Relaxed structures from a DFT study of these cases, among others:
- the reaction GaCl2* + F* + HCl(g) → GaCl3* + HF(g) at the added Ga atom (originally bonded to 6 F) on GaF3(01-12) with one added GaF3 unit
- the reaction GaCl3* → GaCl3(g) at the added Ga atom (originally bonded to 6 F) on GaF3(01-12) with one added GaF3 unit
- the reaction Ga* + 3 F* → GaF3(g) at the added Ga atom (originally bonded to 6 F) on GaF3(01-12) with one added GaF3 unit
- the reaction Ga* + 3 F* + 3 HCl(g) → GaCl3(g) + 3 HF(g) at the added Ga atom (originally bonded to 6 F) on GaF3(01-12) with one added GaF3 unit
- the etch reaction GaF3(s) + 3 HCl(g) → GaCl3(g) + 3 HF(g) of bulk GaF3 (R-3c)
- the reaction GaCl2* + F* + SiCl4(g) → GaCl3* + SiFCl3(g) at the added Ga atom (originally bonded to 6 F) on GaF3(01-12) with one added GaF3 unit
- the reaction Ga* + 3 F* + 3 SiCl4(g) → GaCl3(g) + 3 SiFCl3(g) at the added Ga atom (originally bonded to 6 F) on GaF3(01-12) with one added GaF3 unit
- the added Ga atom (originally bonded to 6 F) carrying 2 Cl (the surface has 2 F fewer) on GaF3(01-12) with one added GaF3 unit

They can include metastable forms and reference structures, such as a clean host or a free molecule. Learned potentials proposed many of the starting structures, and made any amorphous part.

A slab (Cl3F144Ga49), relaxed in r2SCAN+rVV10 with the first 56 atoms held:
196
Lattice="14.2072 0 0 0.9766 14.1736 0 0 0 32.5" pbc="T T F"
F 6.819 0.623 6
F 13.922 0.623 6
F 3.511 4.167 6.001
F 10.614 4.166 6
F 7.306 7.71 6
F 14.411 7.71 6.001
F 3.999 11.253 6.001
F 11.103 11.253 6
F 2.131 0.551 7.268
F 9.235 0.551 7.268
F 4.355 1.89 7.332
F 11.459 1.89 7.331
F 5.927 4.095 7.269
F 13.031 4.095 7.268
F 1.047 5.433 7.332
F 8.151 5.433 7.331
F 2.62 7.638 7.269
F 9.723 7.638 7.268
F 4.843 8.977 7.332
F 11.947 8.977 7.331
F 6.415 11.182 7.269
F 13.519 11.181 7.269
F 1.536 12.52 7.332
F 8.639 12.52 7.331
Ga 0.254 0.226 7.605
Ga 7.357 0.226 7.605
Ga 4.05 3.77 7.606
Ga 11.153 3.77 7.605
Ga 0.742 7.313 7.606
Ga 7.846 7.313 7.605
Ga 4.538 10.857 7.606
Ga 11.642 10.857 7.605
Ga 3.792 0.278 8.02
Ga 10.896 0.278 8.02
Ga 0.484 3.821 8.02
Ga 7.588 3.821 8.02
Ga 4.28 7.365 8.02
Ga 11.384 7.365 8.02
Ga 0.973 10.908 8.02
Ga 8.076 10.908 8.02
F 7.137 2.047 8.249
F 14.241 2.047 8.249
F 2.252 3.317 8.225
F 9.355 3.317 8.225
F 3.829 5.591 8.25
F 10.933 5.591 8.249
F 6.048 6.86 8.226
F 13.151 6.86 8.225
F 7.626 9.134 8.249
F 14.729 9.134 8.25
F 2.74 10.403 8.226
F 9.844 10.403 8.225
F 4.318 12.678 8.249
F 11.421 12.678 8.249
F 6.536 13.947 8.225
F 13.639 13.947 8.225
F 4.574 3.447 9.466
F 11.67 3.441 9.463
F 1.245 7.002 9.489
F 8.357 6.993 9.466
F 5.069 10.53 9.458
F 12.142 10.559 9.497
F 1.751 14.074 9.463
F 8.852 14.083 9.468
F 3.414 0.881 9.709
F 10.524 0.864 9.716
F 7.215 4.424 9.71
F 14.324 4.409 9.714
F 3.933 7.966 9.714
F 11.007 7.981 9.695
F 7.716 11.517 9.71
F 14.795 11.514 9.702
F 11.91 5.774 10.85
F 2.954 11.515 10.82
F 5.763 0.891 10.857
F 12.87 0.882 10.866
F 1.015 2.226 10.884
F 8.115 2.247 10.875
F 2.467 4.414 10.863
F 9.565 4.432 10.867
F 4.842 5.779 10.881
F 6.269 7.992 10.897
F 13.372 7.959 10.937
F 1.516 9.314 10.886
F 8.6 9.335 10.874
F 10.063 11.534 10.918
F 5.298 12.875 10.866
F 12.401 12.864 10.926
Ga 0.463 0.455 11.216
Ga 7.567 0.472 11.221
Ga 4.271 4.01 11.22
Ga 11.37 4.003 11.219
Ga 8.064 7.557 11.224
Ga 4.75 11.095 11.205
Ga 0.984 7.534 11.275
Ga 11.863 11.09 11.292
Ga 11.606 7.552 11.438
Ga 1.21 11.093 11.448
Ga 4.022 0.471 11.476
Ga 11.123 0.468 11.491
Ga 0.723 3.999 11.484
Ga 7.82 4.021 11.477
Ga 4.528 7.555 11.489
Ga 8.309 11.112 11.48
F 2.215 0.043 11.825
F 9.31 0.059 11.838
F 3.736 2.298 11.843
F 10.826 2.3 11.834
F 6.016 3.59 11.833
F 13.116 3.577 11.821
F 7.516 5.848 11.84
F 2.75 7.078 11.804
F 9.797 7.121 11.794
F 4.22 9.387 11.841
F 11.297 9.366 11.825
F 13.63 10.648 11.83
F 6.496 10.684 11.816
F 0.917 12.925 11.832
F 8 12.942 11.838
F 0.426 5.81 11.852
F 0.091 1.064 13.004
F 7.182 1.121 12.988
F 3.904 4.642 12.994
F 11.006 4.629 12.998
F 0.759 8.089 13.047
F 7.796 8.191 13.026
F 4.38 11.745 12.969
F 11.573 11.656 13.091
F 4.555 0.129 13.237
F 11.662 0.158 13.244
F 1.268 3.63 13.238
F 8.356 3.678 13.236
F 11.934 7.136 13.211
F 8.834 10.773 13.23
F 1.811 10.856 13.189
F 5.068 7.231 13.254
F 2.45 1.003 14.42
F 9.55 1.068 14.444
F 13.386 4.517 14.422
F 8.671 5.999 14.422
F 12.311 9.427 14.362
F 6.745 11.689 14.4
F 13.896 11.775 14.434
F 4.844 2.437 14.491
F 11.952 2.431 14.487
F 6.268 4.569 14.467
F 1.674 5.919 14.473
F 2.995 8.172 14.498
F 5.365 9.532 14.491
F 9.108 13.103 14.483
Ga 0.648 0.726 14.705
Ga 7.754 0.724 14.68
Ga 4.463 4.24 14.688
Ga 11.589 4.229 14.685
Ga 8.262 7.772 14.744
Ga 4.957 11.322 14.652
F 2.025 13.078 14.731
Ga 1.236 7.701 14.865
Ga 12.104 11.269 14.859
F 13.69 7.081 14.985
Ga 11.945 7.697 15.041
F 10.089 8.054 15.034
Ga 1.426 11.286 15.029
Ga 4.253 0.67 15.086
Ga 11.339 0.676 15.099
Ga 0.992 4.225 15.081
Ga 8.081 4.237 15.08
Ga 4.773 7.77 15.114
F 0.691 9.531 15.067
Ga 8.534 11.334 15.079
F 3.286 10.842 15.305
F 6.11 0.273 15.387
F 13.216 0.268 15.411
F 7.605 2.399 15.449
F 2.838 3.76 15.405
F 9.934 3.808 15.37
F 6.622 7.296 15.4
F 8.037 9.476 15.401
F 10.342 10.864 15.352
F 4.782 12.979 15.435
F 11.837 13.042 15.404
F 0.528 2.381 15.475
F 4.311 5.917 15.45
F 11.46 5.893 15.519
F 12.694 10.743 16.569
F 3.844 1.201 16.692
F 10.999 1.271 16.702
F 0.578 4.788 16.678
F 7.768 4.86 16.676
F 4.473 8.336 16.734
F 8.121 11.871 16.684
F 12.349 8.27 16.768
Cl 1.205 7.857 17.207
Cl 1.158 11.369 17.257
Ga 13.764 9.462 17.479
Cl 13.303 9.564 19.528

A slab (Cl3F144Ga49), relaxed in r2SCAN+rVV10 with the first 56 atoms held:
196
Lattice="14.2072 0 0 0.9766 14.1736 0 0 0 32.5" pbc="T T F"
F 6.819 0.623 6
F 13.922 0.623 6
F 3.511 4.167 6.001
F 10.614 4.166 6
F 7.306 7.71 6
F 14.411 7.71 6.001
F 3.999 11.253 6.001
F 11.103 11.253 6
F 2.131 0.551 7.268
F 9.235 0.551 7.268
F 4.355 1.89 7.332
F 11.459 1.89 7.331
F 5.927 4.095 7.269
F 13.031 4.095 7.268
F 1.047 5.433 7.332
F 8.151 5.433 7.331
F 2.62 7.638 7.269
F 9.723 7.638 7.268
F 4.843 8.977 7.332
F 11.947 8.977 7.331
F 6.415 11.182 7.269
F 13.519 11.181 7.269
F 1.536 12.52 7.332
F 8.639 12.52 7.331
Ga 0.254 0.226 7.605
Ga 7.357 0.226 7.605
Ga 4.05 3.77 7.606
Ga 11.153 3.77 7.605
Ga 0.742 7.313 7.606
Ga 7.846 7.313 7.605
Ga 4.538 10.857 7.606
Ga 11.642 10.857 7.605
Ga 3.792 0.278 8.02
Ga 10.896 0.278 8.02
Ga 0.484 3.821 8.02
Ga 7.588 3.821 8.02
Ga 4.28 7.365 8.02
Ga 11.384 7.365 8.02
Ga 0.973 10.908 8.02
Ga 8.076 10.908 8.02
F 7.137 2.047 8.249
F 14.241 2.047 8.249
F 2.252 3.317 8.225
F 9.355 3.317 8.225
F 3.829 5.591 8.25
F 10.933 5.591 8.249
F 6.048 6.86 8.226
F 13.151 6.86 8.225
F 7.626 9.134 8.249
F 14.729 9.134 8.25
F 2.74 10.403 8.226
F 9.844 10.403 8.225
F 4.318 12.678 8.249
F 11.421 12.678 8.249
F 6.536 13.947 8.225
F 13.639 13.947 8.225
F 4.568 3.448 9.466
F 11.667 3.452 9.462
F 1.265 6.969 9.455
F 8.363 6.997 9.47
F 5.077 10.531 9.46
F 12.14 10.559 9.494
F 1.727 14.1 9.502
F 8.854 14.087 9.471
F 3.436 0.875 9.715
F 10.506 0.892 9.696
F 7.206 4.43 9.706
F 14.303 4.407 9.71
F 11.01 7.945 9.716
F 3.908 7.964 9.711
F 7.727 11.512 9.715
F 14.802 11.532 9.69
F 2.448 4.417 10.845
F 1.52 9.299 10.812
F 2.973 11.506 10.82
F 5.773 0.902 10.879
F 12.883 0.885 10.909
F 1.002 2.219 10.927
F 8.108 2.259 10.876
F 9.549 4.459 10.86
F 4.799 5.784 10.88
F 11.911 5.781 10.9
F 6.256 7.976 10.865
F 13.357 7.952 10.858
F 8.613 9.337 10.882
F 10.075 11.534 10.926
F 5.329 12.869 10.879
F 12.398 12.875 10.931
Ga 7.57 0.478 11.225
Ga 4.248 4.006 11.218
Ga 11.351 4.018 11.213
Ga 0.955 7.54 11.202
Ga 8.062 7.564 11.223
Ga 4.771 11.097 11.212
Ga 0.476 0.441 11.306
Ga 11.879 11.083 11.29
Ga 11.114 0.494 11.436
Ga 1.228 11.073 11.416
Ga 4.033 0.467 11.491
Ga 0.701 4.001 11.473
Ga 7.806 4.032 11.477
Ga 4.513 7.558 11.48
Ga 11.615 7.553 11.496
Ga 8.325 11.115 11.49
F 2.249 0.001 11.82
F 9.311 0.077 11.842
F 3.728 2.296 11.847
F 10.786 2.328 11.799
F 5.999 3.604 11.827
F 13.094 3.585 11.825
F 0.42 5.835 11.828
F 7.511 5.858 11.841
F 2.702 7.137 11.826
F 9.802 7.131 11.839
F 4.231 9.388 11.836
F 11.314 9.359 11.845
F 13.651 10.612 11.776
F 6.515 10.684 11.832
F 8.009 12.946 11.841
F 0.926 12.874 11.85
F 7.233 1.144 13.004
F 3.864 4.646 12.986
F 10.962 4.603 13.011
F 0.582 8.178 12.972
F 7.692 8.209 12.994
F 4.395 11.729 12.987
F 0.211 0.97 13.108
F 1.846 10.636 13.128
F 11.619 11.585 13.082
F 11.593 0.344 13.199
F 1.252 3.688 13.216
F 8.332 3.704 13.243
F 5.045 7.214 13.24
F 8.851 10.779 13.248
F 4.579 0.142 13.255
F 12.138 7.212 13.263
F 13.965 11.618 14.327
F 6.214 4.605 14.424
F 13.307 4.568 14.383
F 2.949 8.085 14.445
F 2.087 12.953 14.445
F 9.085 13.135 14.428
F 2.482 1.008 14.476
F 4.822 2.451 14.513
F 1.527 5.953 14.459
F 8.62 6.018 14.481
F 10.064 8.125 14.486
F 5.339 9.522 14.468
F 12.501 9.506 14.549
F 6.773 11.655 14.476
Ga 7.716 0.734 14.714
Ga 4.413 4.242 14.683
Ga 11.522 4.285 14.715
Ga 1.148 7.742 14.655
Ga 8.256 7.824 14.691
Ga 4.977 11.321 14.673
F 9.535 1.167 14.798
F 11.886 2.449 14.839
Ga 0.72 0.592 14.921
Ga 1.51 11.217 14.908
Ga 12.165 11.311 14.899
F 11.619 13.097 15.046
Ga 11.343 0.638 15.069
Ga 4.246 0.676 15.12
Ga 0.905 4.195 15.057
Ga 7.998 4.272 15.084
Ga 4.755 7.759 15.094
Ga 11.87 7.79 15.127
Ga 8.606 11.339 15.095
F 14.097 14.147 15.096
F 0.368 2.395 15.298
F 6.096 0.254 15.423
F 7.5 2.43 15.425
F 2.769 3.783 15.38
F 9.861 3.852 15.403
F 13.731 7.312 15.391
F 6.61 7.353 15.383
F 1.016 9.441 15.393
F 3.318 10.836 15.366
F 10.417 10.857 15.385
F 4.788 12.98 15.45
F 4.277 5.914 15.451
F 11.401 5.937 15.487
F 8.098 9.491 15.454
F 12.848 11.68 16.647
F 3.905 1.218 16.741
F 0.506 4.761 16.656
F 7.642 4.817 16.699
F 4.382 8.341 16.692
F 11.515 8.308 16.749
F 1.13 11.693 16.653
F 8.254 11.959 16.685
Cl 0.776 0.212 17.208
Cl 11.495 0.543 17.339
Ga 14.103 12.916 17.481
Cl 14.046 12.444 19.528

A slab (Cl3F144Ga49), relaxed in r2SCAN+rVV10 with the first 56 atoms held:
196
Lattice="14.2072 0 0 0.9766 14.1736 0 0 0 32.5" pbc="T T F"
F 6.819 0.623 6
F 13.922 0.623 6
F 3.511 4.167 6.001
F 10.614 4.166 6
F 7.306 7.71 6
F 14.411 7.71 6.001
F 3.999 11.253 6.001
F 11.103 11.253 6
F 2.131 0.551 7.268
F 9.235 0.551 7.268
F 4.355 1.89 7.332
F 11.459 1.89 7.331
F 5.927 4.095 7.269
F 13.031 4.095 7.268
F 1.047 5.433 7.332
F 8.151 5.433 7.331
F 2.62 7.638 7.269
F 9.723 7.638 7.268
F 4.843 8.977 7.332
F 11.947 8.977 7.331
F 6.415 11.182 7.269
F 13.519 11.181 7.269
F 1.536 12.52 7.332
F 8.639 12.52 7.331
Ga 0.254 0.226 7.605
Ga 7.357 0.226 7.605
Ga 4.05 3.77 7.606
Ga 11.153 3.77 7.605
Ga 0.742 7.313 7.606
Ga 7.846 7.313 7.605
Ga 4.538 10.857 7.606
Ga 11.642 10.857 7.605
Ga 3.792 0.278 8.02
Ga 10.896 0.278 8.02
Ga 0.484 3.821 8.02
Ga 7.588 3.821 8.02
Ga 4.28 7.365 8.02
Ga 11.384 7.365 8.02
Ga 0.973 10.908 8.02
Ga 8.076 10.908 8.02
F 7.137 2.047 8.249
F 14.241 2.047 8.249
F 2.252 3.317 8.225
F 9.355 3.317 8.225
F 3.829 5.591 8.25
F 10.933 5.591 8.249
F 6.048 6.86 8.226
F 13.151 6.86 8.225
F 7.626 9.134 8.249
F 14.729 9.134 8.25
F 2.74 10.403 8.226
F 9.844 10.403 8.225
F 4.318 12.678 8.249
F 11.421 12.678 8.249
F 6.536 13.947 8.225
F 13.639 13.947 8.225
F 4.573 3.448 9.465
F 11.667 3.44 9.465
F 1.241 7.003 9.491
F 8.367 6.974 9.454
F 5.034 10.558 9.48
F 12.148 10.561 9.504
F 1.746 14.077 9.465
F 8.858 14.089 9.464
F 3.416 0.873 9.712
F 10.521 0.859 9.718
F 7.212 4.414 9.712
F 14.319 4.409 9.713
F 3.927 7.963 9.711
F 11.018 7.979 9.699
F 7.724 11.546 9.69
F 14.801 11.512 9.707
F 8.633 9.314 10.829
F 5.766 0.888 10.868
F 12.86 0.881 10.866
F 1.006 2.228 10.891
F 8.106 2.236 10.901
F 2.461 4.42 10.857
F 9.559 4.421 10.872
F 4.846 5.779 10.874
F 11.912 5.771 10.858
F 6.275 7.972 10.879
F 1.513 9.319 10.89
F 2.956 11.529 10.866
F 10.077 11.523 10.899
F 5.308 12.872 10.921
F 13.374 7.957 10.956
F 12.399 12.859 10.95
Ga 0.456 0.455 11.219
Ga 7.565 0.461 11.221
Ga 4.265 4.016 11.216
Ga 11.367 4 11.218
Ga 8.069 7.55 11.202
Ga 0.992 7.535 11.279
Ga 4.75 11.093 11.272
Ga 11.866 11.084 11.307
Ga 11.608 7.548 11.445
Ga 8.313 11.089 11.434
Ga 4.015 0.475 11.482
Ga 11.119 0.467 11.492
Ga 0.719 4.003 11.484
Ga 7.811 4.017 11.48
Ga 4.531 7.554 11.482
Ga 1.212 11.098 11.458
F 6.522 10.582 11.706
F 2.204 0.048 11.828
F 9.308 0.058 11.842
F 3.722 2.311 11.829
F 10.824 2.298 11.839
F 6.007 3.592 11.84
F 13.112 3.577 11.822
F 7.518 5.843 11.837
F 2.755 7.066 11.803
F 9.799 7.108 11.784
F 4.203 9.367 11.842
F 11.303 9.362 11.838
F 13.629 10.655 11.85
F 0.902 12.929 11.839
F 8.044 12.921 11.816
F 0.423 5.812 11.855
F 7.166 1.05 13.023
F 14.258 1.067 13.004
F 10.998 4.628 12.997
F 3.897 4.672 12.987
F 0.78 8.098 13.049
F 7.818 8.19 13.004
F 11.549 11.644 13.128
F 4.438 11.668 13.05
F 4.544 0.208 13.246
F 1.269 3.638 13.239
F 8.332 3.642 13.24
F 11.904 7.145 13.233
F 5.085 7.246 13.248
F 8.904 10.737 13.166
F 1.812 10.871 13.203
F 11.629 0.15 13.259
F 6.815 11.873 13.848
F 8.703 5.964 14.334
F 9.479 0.986 14.45
F 2.395 1.052 14.371
F 13.381 4.513 14.399
F 12.194 9.441 14.425
F 11.927 2.419 14.477
F 4.819 2.503 14.489
F 6.269 4.597 14.484
F 1.679 5.934 14.47
F 3.016 8.209 14.508
F 5.466 9.566 14.458
F 13.87 11.732 14.53
Ga 0.604 0.745 14.708
Ga 7.68 0.757 14.743
Ga 11.589 4.22 14.679
Ga 4.45 4.309 14.688
Ga 8.286 7.716 14.707
Ga 5.202 11.383 14.78
F 1.995 13.107 14.775
Ga 1.257 7.715 14.868
Ga 8.296 11.285 14.915
Ga 12.02 11.273 14.915
F 8.929 13.091 14.912
F 13.697 7.101 14.966
Ga 1.492 11.282 15.036
Ga 11.302 0.674 15.099
Ga 4.176 0.761 15.077
Ga 0.984 4.24 15.076
Ga 8.087 4.254 15.069
Ga 11.946 7.674 15.071
Ga 4.81 7.841 15.091
F 10.081 7.989 15.124
F 0.71 9.534 15.073
F 8.079 9.441 15.334
F 3.387 10.932 15.32
F 13.173 0.289 15.427
F 2.831 3.81 15.416
F 9.932 3.795 15.358
F 4.316 5.979 15.447
F 6.652 7.283 15.38
F 10.134 10.987 15.417
F 11.791 13.045 15.44
F 4.809 13.079 15.392
F 6.028 0.4 15.469
F 0.502 2.399 15.483
F 7.607 2.438 15.498
F 11.482 5.865 15.545
F 6.778 11.38 16.096
F 7.829 4.95 16.646
F 12.591 10.736 16.624
F 3.715 1.294 16.672
F 10.929 1.29 16.688
F 0.544 4.807 16.665
F 4.548 8.399 16.719
F 12.373 8.248 16.79
Cl 1.207 7.851 17.209
Cl 1.142 11.334 17.268
Ga 13.766 9.477 17.479
Cl 13.301 9.554 19.533

A slab (Cl3F144Ga49), relaxed in r2SCAN+rVV10 with the first 56 atoms held:
196
Lattice="14.2072 0 0 0.9766 14.1736 0 0 0 32.5" pbc="T T F"
F 6.819 0.623 6
F 13.922 0.623 6
F 3.511 4.167 6.001
F 10.614 4.166 6
F 7.306 7.71 6
F 14.411 7.71 6.001
F 3.999 11.253 6.001
F 11.103 11.253 6
F 2.131 0.551 7.268
F 9.235 0.551 7.268
F 4.355 1.89 7.332
F 11.459 1.89 7.331
F 5.927 4.095 7.269
F 13.031 4.095 7.268
F 1.047 5.433 7.332
F 8.151 5.433 7.331
F 2.62 7.638 7.269
F 9.723 7.638 7.268
F 4.843 8.977 7.332
F 11.947 8.977 7.331
F 6.415 11.182 7.269
F 13.519 11.181 7.269
F 1.536 12.52 7.332
F 8.639 12.52 7.331
Ga 0.254 0.226 7.605
Ga 7.357 0.226 7.605
Ga 4.05 3.77 7.606
Ga 11.153 3.77 7.605
Ga 0.742 7.313 7.606
Ga 7.846 7.313 7.605
Ga 4.538 10.857 7.606
Ga 11.642 10.857 7.605
Ga 3.792 0.278 8.02
Ga 10.896 0.278 8.02
Ga 0.484 3.821 8.02
Ga 7.588 3.821 8.02
Ga 4.28 7.365 8.02
Ga 11.384 7.365 8.02
Ga 0.973 10.908 8.02
Ga 8.076 10.908 8.02
F 7.137 2.047 8.249
F 14.241 2.047 8.249
F 2.252 3.317 8.225
F 9.355 3.317 8.225
F 3.829 5.591 8.25
F 10.933 5.591 8.249
F 6.048 6.86 8.226
F 13.151 6.86 8.225
F 7.626 9.134 8.249
F 14.729 9.134 8.25
F 2.74 10.403 8.226
F 9.844 10.403 8.225
F 4.318 12.678 8.249
F 11.421 12.678 8.249
F 6.536 13.947 8.225
F 13.639 13.947 8.225
F 4.571 3.448 9.465
F 11.666 3.451 9.462
F 1.261 6.977 9.459
F 8.361 6.993 9.467
F 5.072 10.532 9.46
F 12.137 10.562 9.502
F 1.73 14.096 9.498
F 8.85 14.09 9.474
F 3.45 0.876 9.716
F 10.519 0.877 9.703
F 7.208 4.427 9.706
F 14.3 4.418 9.705
F 11.009 7.941 9.717
F 3.902 7.965 9.71
F 7.722 11.52 9.71
F 14.803 11.527 9.695
F 2.451 4.423 10.833
F 1.517 9.303 10.827
F 2.967 11.509 10.826
F 5.787 0.913 10.905
F 12.885 0.878 10.939
F 1.01 2.226 10.899
F 8.111 2.254 10.882
F 9.552 4.461 10.871
F 4.798 5.787 10.88
F 11.905 5.77 10.906
F 6.248 7.977 10.861
F 13.35 7.951 10.865
F 8.605 9.334 10.869
F 10.074 11.528 10.931
F 5.334 12.87 10.88
F 12.411 12.868 10.963
Ga 7.581 0.473 11.237
Ga 4.248 4.008 11.216
Ga 11.353 4.008 11.218
Ga 0.95 7.543 11.208
Ga 8.054 7.563 11.218
Ga 4.765 11.1 11.211
Ga 0.492 0.446 11.294
Ga 11.875 11.075 11.305
Ga 1.224 11.078 11.429
Ga 4.045 0.468 11.496
Ga 11.117 0.484 11.452
Ga 0.704 4.004 11.46
Ga 7.806 4.031 11.476
Ga 11.608 7.543 11.495
Ga 4.506 7.561 11.479
Ga 8.315 11.112 11.476
F 9.318 0.048 11.829
F 3.727 2.297 11.847
F 10.778 2.319 11.784
F 5.998 3.602 11.825
F 13.101 3.572 11.813
F 0.413 5.838 11.823
F 7.504 5.857 11.836
F 2.697 7.139 11.83
F 9.793 7.127 11.836
F 4.222 9.391 11.835
F 13.649 10.614 11.791
F 6.505 10.68 11.822
F 8.004 12.943 11.84
F 3.239 14.17 11.812
F 11.309 9.348 11.85
F 0.931 12.883 11.855
F 7.32 1.124 13.04
F 10.977 4.538 13.038
F 3.863 4.649 12.981
F 0.574 8.187 12.981
F 7.679 8.203 12.988
F 4.385 11.732 12.987
F 0.254 1.006 13.078
F 11.623 11.574 13.102
F 1.27 3.718 13.199
F 8.331 3.706 13.237
F 5.032 7.225 13.243
F 1.822 10.657 13.155
F 8.818 10.759 13.227
F 4.611 0.142 13.254
F 11.495 0.396 13.254
F 12.122 7.149 13.255
F 13.294 4.525 14.372
F 6.21 4.619 14.412
F 13.94 11.601 14.406
F 2.123 12.969 14.429
F 9.126 13.112 14.414
F 2.528 1.03 14.45
F 4.842 2.46 14.512
F 1.522 5.98 14.457
F 8.605 6.01 14.482
F 2.939 8.111 14.452
F 10.048 8.093 14.484
F 12.481 9.43 14.451
F 5.325 9.533 14.479
F 6.757 11.667 14.456
Ga 4.414 4.248 14.678
Ga 1.14 7.774 14.668
Ga 8.237 7.815 14.685
Ga 4.961 11.332 14.675
Ga 7.771 0.703 14.763
Ga 11.524 4.229 14.752
Ga 0.768 0.621 14.887
Ga 12.134 11.206 14.921
Ga 1.505 11.257 14.942
Ga 0.912 4.221 15.041
F 14.164 14.149 14.995
Ga 4.283 0.682 15.115
F 9.577 1.065 15.146
F 11.879 2.4 15.07
Ga 7.986 4.268 15.078
Ga 11.859 7.742 15.104
Ga 4.743 7.765 15.097
Ga 8.573 11.328 15.07
F 11.692 13.025 15.127
Ga 11.412 0.558 15.153
F 0.385 2.422 15.242
F 10.352 10.775 15.301
F 6.128 0.24 15.429
F 7.511 2.423 15.394
F 2.771 3.793 15.376
F 9.841 3.835 15.395
F 4.266 5.92 15.446
F 6.593 7.344 15.381
F 13.73 7.314 15.397
F 1.016 9.472 15.431
F 8.056 9.481 15.442
F 3.31 10.854 15.392
F 11.411 5.898 15.504
F 4.795 12.992 15.451
F 0.495 4.776 16.64
F 3.941 1.226 16.735
F 7.62 4.797 16.696
F 4.371 8.34 16.698
F 11.512 8.305 16.716
F 1.151 11.847 16.665
F 8.252 11.963 16.662
F 11.837 0.257 16.984
Cl 0.81 0.356 17.174
Cl 12.647 11.288 17.164
Ga 14.144 13.097 17.552
Cl 14.159 13.054 19.659
